Relaxed structures: P63/mmc BaAgSb(10-10) on R-3m RbTmS2(0001)

3 cells of BaAgSb(10-10) on 10 of RbTmS2(0001), with [1-213] along [5-1-40]; the film is strained by +4.6% and −1.9% in the plane and −0.4% along its normal. The learned potential PET-MAD placed the film on the substrate, for up to three pairs of terminations. DFT then relaxed up to 6 Å on each side of the interface, with the rest of the substrate held and the rest of the film rigid, and the same atoms of each slab alone.

The interface (36 Ag, 36 Ba, 30 Rb, 60 S, 36 Sb and 30 Tm atoms), relaxed in r2SCAN+rVV10:
228
Lattice="-1.9909 -10.3448 0 11.9452 -6.8965 0 0 0 64" pbc="T T F"
Rb 1.97 -10.357 6.62
Rb 9.933 -10.357 6.62
Rb -0.021 -6.909 6.62
Rb 7.942 -6.909 6.62
Rb 5.951 -3.461 6.62
S 9.952 -14.941 8.706
S 3.976 -11.495 8.688
S 7.961 -11.493 8.706
S 1.986 -8.047 8.688
S 5.97 -8.045 8.706
S 9.949 -8.047 8.688
S -0.005 -4.599 8.688
S 3.979 -4.597 8.706
S 7.958 -4.599 8.688
S 1.988 -1.148 8.706
Tm 7.973 -16.087 10.175
Tm 9.933 -12.654 10.206
Tm 5.982 -12.639 10.175
Tm -0.021 -9.206 10.206
Tm 3.991 -9.191 10.175
Tm 7.942 -9.206 10.206
Tm 5.952 -5.757 10.206
Tm 2 -5.742 10.175
Tm 0.009 -2.294 10.175
Tm 3.961 -2.309 10.206
S 3.99 -13.785 11.699
S 7.949 -13.799 11.7
S 5.958 -10.35 11.7
S 2 -10.337 11.699
S 9.963 -10.337 11.699
S 0.009 -6.889 11.699
S 3.968 -6.902 11.7
S 7.972 -6.889 11.699
S 11.931 -6.902 11.7
S 1.977 -3.454 11.7
Rb 9.954 -14.943 14.022
Rb 3.982 -11.494 14.022
Rb 7.963 -11.494 14.022
Rb 1.991 -8.046 14.022
Rb 5.973 -8.046 14.022
Rb 9.954 -8.046 14.022
Rb 0 -4.598 14.022
Rb 3.982 -4.598 14.022
Rb 7.963 -4.598 14.022
Rb 1.991 -1.149 14.022
S 5.973 -12.644 16.372
S 9.954 -12.644 16.372
S 0 -9.195 16.372
S 3.982 -9.195 16.372
S 7.963 -9.195 16.372
S 1.991 -5.747 16.372
S 5.973 -5.747 16.372
S 9.954 -5.747 16.372
S 0 -2.299 16.372
S 3.982 -2.299 16.372
Tm 7.963 -13.793 17.825
Tm 1.991 -10.345 17.825
Tm 5.973 -10.345 17.825
Tm 9.954 -10.345 17.825
Tm 0 -6.896 17.825
Tm 3.982 -6.897 17.825
Tm 7.963 -6.896 17.825
Tm 1.991 -3.448 17.825
Tm 5.973 -3.448 17.825
Tm 0 0 17.825
S 9.954 -14.943 19.278
S 3.982 -11.494 19.278
S 7.963 -11.494 19.278
S 1.991 -8.046 19.278
S 5.973 -8.046 19.278
S 9.954 -8.046 19.278
S 0 -4.598 19.278
S 3.982 -4.598 19.278
S 7.963 -4.598 19.278
S 1.991 -1.149 19.278
Rb 5.973 -12.644 21.627
Rb 9.954 -12.644 21.627
Rb 0 -9.195 21.627
Rb 3.982 -9.195 21.627
Rb 7.963 -9.195 21.627
Rb 1.991 -5.747 21.627
Rb 5.973 -5.747 21.627
Rb 9.954 -5.747 21.627
Rb 0 -2.299 21.627
Rb 3.982 -2.299 21.627
S 7.962 -13.782 23.974
S -1.987 -10.338 23.959
S 1.991 -10.343 23.966
S 5.986 -10.332 23.983
S 9.944 -10.348 23.98
S -0.006 -6.899 23.967
S 4.002 -6.89 23.983
S 7.949 -6.9 23.99
S 5.965 -3.456 23.982
S 2.008 -3.449 23.965
Tm 9.926 -14.95 25.434
Tm 5.986 -14.931 25.443
Tm 4.003 -11.482 25.428
Tm 2.012 -8.032 25.418
Tm 9.971 -8.032 25.425
Tm 0.022 -4.589 25.413
Tm 1.98 -1.155 25.42
Tm 7.943 -11.504 25.462
Tm 5.958 -8.056 25.475
Tm 3.97 -4.61 25.458
S 9.965 -12.652 26.875
S 5.965 -12.642 26.884
S -0.015 -9.187 26.853
S 3.972 -9.197 26.881
S 7.98 -9.2 26.896
S 1.984 -5.748 26.88
S 5.978 -5.738 26.918
S 9.957 -5.749 26.878
S 0.027 -2.287 26.856
S 3.975 -2.297 26.866
Rb 1.918 -10.335 28.909
Rb 10.071 -10.344 28.92
Rb 0.006 -6.909 28.947
Rb 3.948 -13.729 28.984
Rb 7.997 -6.929 28.986
Ag 1.299 -1.556 31.427
Ag 3.985 -10.787 31.606
Ag 8.549 -9.46 31.703
Sb 1.611 -11.316 32.601
Sb 10.952 -9.005 32.622
Sb 6.247 -10.104 32.71
Ba 4.602 -12.987 34.137
Ba 9.228 -11.847 34.107
Ba -1.334 -9.602 34.054
Ba 3.309 -8.427 34.087
Ba 1.931 -3.8 34.062
Ba 7.942 -7.265 34.166
Sb 7.605 -14.735 35.314
Sb 0.298 -6.699 35.288
Sb 4.939 -5.531 35.31
Ag 1.624 -11.295 35.383
Ag 10.923 -8.989 35.397
Ag 6.27 -10.131 35.462
Ag 9.932 -14.167 36.789
Sb 3.93 -10.706 36.804
Sb 8.61 -9.566 36.81
Ag 2.613 -6.112 36.787
Ag 7.265 -4.958 36.8
Sb 1.298 -1.516 36.789
Ba 6.935 -12.437 38.188
Ba 0.962 -8.985 38.187
Ba 5.608 -7.836 38.187
Ba 10.253 -6.686 38.187
Ba -0.365 -4.391 38.188
Ba 4.28 -3.242 38.188
Sb 9.922 -14.158 39.582
Ag 3.948 -10.711 39.576
Ag 8.593 -9.562 39.576
Sb 2.622 -6.112 39.582
Sb 7.267 -4.963 39.582
Ag 1.294 -1.516 39.576
Ag 7.599 -14.734 40.977
Sb 1.626 -11.285 40.971
Sb 6.271 -10.136 40.971
Sb 10.916 -8.986 40.971
Ag 0.299 -6.688 40.977
Ag 4.945 -5.539 40.977
Ba 4.612 -13.012 42.366
Ba 9.257 -11.862 42.366
Ba -1.36 -9.56 42.365
Ba 3.285 -8.41 42.365
Ba 7.931 -7.261 42.365
Ba 1.957 -3.816 42.366
Sb 7.599 -14.733 43.76
Ag 1.625 -11.286 43.754
Ag 6.271 -10.136 43.754
Ag 10.916 -8.987 43.754
Sb 0.299 -6.687 43.76
Sb 4.945 -5.538 43.76
Sb 3.948 -10.71 45.149
Sb 8.594 -9.561 45.149
Sb 1.294 -1.515 45.149
Ag 9.922 -14.159 45.155
Ag 2.622 -6.113 45.155
Ag 7.267 -4.964 45.155
Ba 6.935 -12.437 46.544
Ba 0.962 -8.985 46.543
Ba 5.608 -7.836 46.543
Ba 10.253 -6.686 46.543
Ba -0.365 -4.391 46.544
Ba 4.28 -3.242 46.544
Sb 9.922 -14.158 47.938
Ag 3.948 -10.711 47.932
Ag 8.593 -9.562 47.932
Sb 2.622 -6.112 47.938
Sb 7.267 -4.963 47.938
Ag 1.294 -1.516 47.932
Ag 7.599 -14.734 49.333
Sb 1.626 -11.285 49.327
Sb 6.271 -10.136 49.327
Sb 10.916 -8.986 49.327
Ag 0.299 -6.688 49.333
Ag 4.945 -5.539 49.333
Ba 4.612 -13.012 50.722
Ba 9.257 -11.862 50.722
Ba -1.36 -9.56 50.721
Ba 3.285 -8.41 50.721
Ba 7.931 -7.261 50.721
Ba 1.957 -3.816 50.722
Sb 7.599 -14.732 52.111
Ag 1.631 -11.287 52.105
Ag 6.276 -10.138 52.105
Ag 10.921 -8.988 52.105
Sb 0.299 -6.686 52.111
Sb 4.945 -5.537 52.111
Ag 9.922 -14.16 53.497
Ag 2.622 -6.114 53.497
Ag 7.268 -4.964 53.497
Sb 3.952 -10.712 53.604
Sb 8.597 -9.563 53.604
Sb 1.297 -1.517 53.604
Ba 6.956 -12.451 54.808
Ba 0.943 -8.976 54.808
Ba 5.589 -7.826 54.808
Ba 10.234 -6.677 54.808
Ba -0.344 -4.405 54.808
Ba 4.302 -3.255 54.808
Sb 9.928 -14.172 56.273
Sb 2.628 -6.126 56.273
Sb 7.273 -4.976 56.273
Ag 7.602 -14.737 57.355
Ag 0.302 -6.691 57.355
Ag 4.947 -5.541 57.355

The strained slab of P63/mmc BaAgSb(10-10) alone (36 Ag, 36 Ba and 36 Sb atoms), relaxed in r2SCAN+rVV10:
108
Lattice="-1.9909 -10.3448 0 11.9452 -6.8965 0 0 0 40.32" pbc="T T F"
Ag 3.952 -10.7 7.3
Ag 8.597 -9.551 7.301
Ag 1.297 -1.504 7.301
Sb 1.632 -11.286 8.365
Sb 6.277 -10.136 8.367
Sb 10.922 -8.988 8.366
Ba 4.587 -12.982 9.79
Ba 9.233 -11.834 9.79
Ba -1.333 -9.577 9.791
Ba 3.313 -8.426 9.79
Ba 7.958 -7.278 9.79
Ba 1.934 -3.787 9.79
Sb 7.602 -14.729 11.026
Sb 0.302 -6.682 11.026
Sb 4.947 -5.532 11.026
Ag 1.628 -11.275 11.125
Ag 6.273 -10.127 11.127
Ag 10.919 -8.978 11.125
Ag 9.924 -14.152 12.497
Sb 3.95 -10.703 12.515
Sb 8.596 -9.554 12.516
Ag 2.625 -6.106 12.497
Ag 7.27 -4.957 12.497
Sb 1.297 -1.508 12.515
Ba 6.936 -12.428 13.897
Ba 0.963 -8.976 13.896
Ba 5.609 -7.826 13.896
Ba 10.254 -6.677 13.896
Ba -0.364 -4.382 13.897
Ba 4.281 -3.232 13.897
Sb 9.923 -14.149 15.291
Ag 3.949 -10.702 15.285
Ag 8.594 -9.552 15.285
Sb 2.623 -6.103 15.291
Sb 7.268 -4.954 15.291
Ag 1.294 -1.506 15.285
Ag 7.6 -14.725 16.686
Sb 1.627 -11.276 16.68
Sb 6.272 -10.126 16.68
Sb 10.917 -8.977 16.68
Ag 0.3 -6.679 16.686
Ag 4.945 -5.529 16.686
Ba 4.613 -13.002 18.075
Ba 9.258 -11.853 18.075
Ba -1.359 -9.551 18.074
Ba 3.286 -8.401 18.074
Ba 7.931 -7.252 18.074
Ba 1.958 -3.807 18.075
Sb 7.6 -14.724 19.469
Ag 1.626 -11.276 19.463
Ag 6.272 -10.127 19.463
Ag 10.917 -8.977 19.463
Sb 0.3 -6.678 19.469
Sb 4.946 -5.528 19.469
Ag 9.923 -14.15 20.864
Sb 3.949 -10.701 20.858
Sb 8.595 -9.552 20.858
Ag 2.623 -6.104 20.864
Ag 7.268 -4.955 20.864
Sb 1.295 -1.506 20.858
Ba 6.936 -12.428 22.253
Ba 0.963 -8.976 22.252
Ba 5.609 -7.826 22.252
Ba 10.254 -6.677 22.252
Ba -0.364 -4.382 22.253
Ba 4.281 -3.232 22.253
Sb 9.923 -14.149 23.647
Ag 3.949 -10.702 23.641
Ag 8.594 -9.552 23.641
Sb 2.623 -6.103 23.647
Sb 7.268 -4.954 23.647
Ag 1.294 -1.506 23.641
Ag 7.6 -14.725 25.042
Sb 1.627 -11.276 25.036
Sb 6.272 -10.126 25.036
Sb 10.917 -8.977 25.036
Ag 0.3 -6.679 25.042
Ag 4.945 -5.529 25.042
Ba 4.613 -13.002 26.431
Ba 9.258 -11.853 26.431
Ba -1.359 -9.551 26.43
Ba 3.286 -8.401 26.43
Ba 7.931 -7.252 26.43
Ba 1.958 -3.807 26.431
Sb 7.6 -14.723 27.82
Ag 1.632 -11.278 27.814
Ag 6.277 -10.128 27.814
Ag 10.922 -8.979 27.814
Sb 0.3 -6.677 27.82
Sb 4.946 -5.528 27.82
Ag 9.923 -14.15 29.206
Ag 2.623 -6.104 29.206
Ag 7.268 -4.955 29.206
Sb 3.952 -10.703 29.314
Sb 8.598 -9.554 29.314
Sb 1.298 -1.508 29.314
Ba 6.957 -12.441 30.517
Ba 0.944 -8.966 30.517
Ba 5.59 -7.817 30.517
Ba 10.235 -6.667 30.517
Ba -0.343 -4.395 30.517
Ba 4.303 -3.246 30.517
Sb 9.929 -14.163 31.982
Sb 2.629 -6.117 31.982
Sb 7.274 -4.967 31.982
Ag 7.603 -14.727 33.064
Ag 0.303 -6.681 33.064
Ag 4.948 -5.532 33.064
